Relaxed structures: Fm-3m NaBr(100) on F-43m CdS(100)

2 cells of NaBr(100) on 2 of CdS(100), with [010] along [001]; the film is strained by −0.5% and −0.5% in the plane and +0.4% along its normal. The learned potential PET-MAD placed the film on the substrate, for up to three pairs of terminations. DFT then relaxed up to 6 Å on each side of the interface, with the rest of the substrate held and the rest of the film rigid, and the same atoms of each slab alone.

The interface (14 Br, 16 Cd, 14 Na and 16 S atoms), relaxed in r2SCAN+rVV10:
60
Lattice="4.1451 4.1451 0 -4.1451 4.1451 0 0 0 56" pbc="T T F"
Cd 0.002 8.282 7.321
S -1.817 4.143 7.522
S 1.823 4.144 7.525
Cd -2.072 2.071 9.015
Cd -2.072 6.214 9.012
S 0.001 2.061 10.497
S 0 6.23 10.497
Cd 0 0 11.947
Cd 0 4.145 11.947
S -2.072 4.145 13.413
S 2.072 4.145 13.413
Cd -2.072 2.072 14.878
Cd 2.073 2.073 14.878
S 0 2.072 16.344
S 0 6.218 16.344
Cd 0 0 17.809
Cd 0 4.145 17.809
S -2.072 4.145 19.275
S 2.072 4.145 19.275
Cd -2.072 2.072 20.74
Cd 2.072 2.072 20.74
S 0 2.072 22.206
S 0 6.218 22.206
Cd 0 0 23.671
Cd 0 4.145 23.671
S -2.059 4.147 25.127
S 2.059 4.148 25.127
Cd -2.071 2.075 26.591
Cd 2.073 2.075 26.59
S 0.001 1.822 28.063
S 0.001 6.48 28.06
Cd 0.001 4.151 28.533
Na 0.003 1.859 30.899
Br -1.912 4.155 30.902
Br 1.918 4.155 30.901
Na 0.004 6.45 30.897
Na -2.012 4.157 33.848
Na 2.022 4.157 33.848
Br 0.005 2.036 33.854
Br 0.005 6.279 33.853
Na 0.004 2.086 36.803
Br -2.068 4.159 36.803
Br 2.077 4.159 36.803
Na 0.004 6.231 36.803
Br 0.004 2.086 39.76
Na -2.068 4.159 39.76
Na 2.077 4.159 39.76
Br 0.004 6.231 39.76
Na 0.004 2.086 42.718
Br -2.068 4.159 42.718
Br 2.077 4.159 42.718
Na 0.004 6.231 42.718
Br 0.005 2.083 45.657
Na -2.06 4.161 45.694
Na 2.085 4.161 45.694
Br 0.005 6.228 45.657
Na 0.007 2.083 48.561
Na 0.007 6.228 48.561
Br -2.067 4.153 48.694
Br 2.078 4.153 48.694

The strained slab of Fm-3m NaBr(100) alone (14 Br and 14 Na atoms), relaxed in r2SCAN+rVV10:
28
Lattice="4.1451 4.1451 0 -4.1451 4.1451 0 0 0 32" pbc="T T F"
Br -2.068 4.158 7.071
Br 2.085 4.157 7.07
Na 0.01 2.084 7.209
Na 0.01 6.233 7.21
Br 0.005 2.09 10.103
Na -2.068 4.16 10.057
Na 2.078 4.16 10.057
Br 0.005 6.228 10.102
Na 0.004 2.09 13.04
Br -2.068 4.163 13.04
Br 2.077 4.163 13.04
Na 0.004 6.235 13.04
Br 0.004 2.09 15.997
Na -2.068 4.163 15.997
Na 2.077 4.163 15.997
Br 0.004 6.235 15.997
Na 0.004 2.09 18.954
Br -2.068 4.163 18.954
Br 2.077 4.163 18.954
Na 0.004 6.235 18.954
Br 0.004 2.087 21.893
Na -2.061 4.165 21.931
Na 2.085 4.165 21.931
Br 0.004 6.232 21.893
Na 0.007 2.087 24.797
Na 0.007 6.232 24.797
Br -2.067 4.157 24.93
Br 2.078 4.157 24.93

The interface (14 Br, 16 Cd, 14 Na and 16 S atoms), relaxed in r2SCAN+rVV10:
60
Lattice="4.1451 4.1451 0 -4.1451 4.1451 0 0 0 57.6" pbc="T T F"
S 1.972 4.136 6.682
Cd 2.097 2.537 8.44
Cd 2.101 5.748 8.429
S 0.008 2.068 9.843
S 0.016 6.221 9.84
Cd -4.126 4.144 11.317
Cd -0.021 4.146 11.312
S -2.072 4.145 12.77
S 2.072 4.145 12.77
Cd -2.072 2.072 14.235
Cd 2.073 2.073 14.235
S 0 2.072 15.701
S 0 6.218 15.701
Cd 0 0 17.166
Cd 0 4.145 17.166
S -2.072 4.145 18.632
S 2.072 4.145 18.632
Cd -2.072 2.072 20.098
Cd 2.072 2.072 20.098
S 0 2.072 21.563
S 0 6.218 21.563
Cd 0 0 23.029
Cd 0 4.145 23.029
S -2.072 4.145 24.494
S 2.072 4.145 24.494
Cd 2.071 6.211 25.932
Cd 2.072 2.097 25.986
S -0.031 1.971 27.423
S 0.028 6.114 27.424
Cd -3.7 3.938 28.86
Cd -0.452 3.936 28.863
S -2.077 4.837 30.358
Br -0.038 2.194 33.033
Br -0.002 6.341 33.039
Na -2.092 4.253 33.14
Na 2.051 4.246 33.239
Na -0.021 2.191 36.037
Na -0.013 6.335 36.041
Br -2.091 4.266 36.062
Br 2.054 4.258 36.09
Br -0.02 2.188 39.022
Na -2.093 4.261 39.022
Na 2.053 4.261 39.022
Br -0.02 6.333 39.022
Na -0.02 2.188 41.979
Br -2.093 4.261 41.979
Br 2.053 4.261 41.979
Na -0.02 6.333 41.979
Br -0.02 2.188 44.937
Na -2.093 4.261 44.937
Na 2.053 4.261 44.937
Br -0.02 6.333 44.937
Na -0.012 2.19 47.913
Br -2.092 4.258 47.876
Br 2.053 4.258 47.876
Na -0.012 6.335 47.913
Na -2.09 4.257 50.78
Na 2.055 4.257 50.78
Br -0.018 2.183 50.913
Br -0.019 6.328 50.913
